Relaxed crystal structures

TiTa2AlC2 (P63/mmc), relaxed in r2SCAN:
{"group": "P6_3/mmc", "cell": {"a": 3.082, "c": 18.835}, "sites": [["Ti", "2a", 0, 0, 0], ["Ta", "4f", "1/3", "2/3", 0.1317], ["Al", "2b", 0, 0, 0.25], ["C", "4f", "1/3", "2/3", 0.5677]]}

TaVC (P21/m), relaxed in r2SCAN:
{"group": "P2_1/m", "cell": {"a": 5.188, "b": 3.011, "c": 4.777, "beta": 91.03}, "sites": [["Ta", "2e", 0.092, 0.25, 0.2579], ["V", "2e", 0.4146, 0.25, 0.757], ["C", "2e", 0.7398, 0.25, 0.0082]]}

TaVC (P2/m), relaxed in r2SCAN:
{"group": "P2/m", "cell": {"a": 4.75, "b": 3.03, "c": 5.142, "beta": 93.53}, "sites": [["Ta", "2m", 0.2717, 0, 0.6869], ["V", "2n", 0.2323, 0.5, 0.1787], ["C", "1a", 0, 0, 0], ["C", "1f", 0, 0.5, 0.5]]}
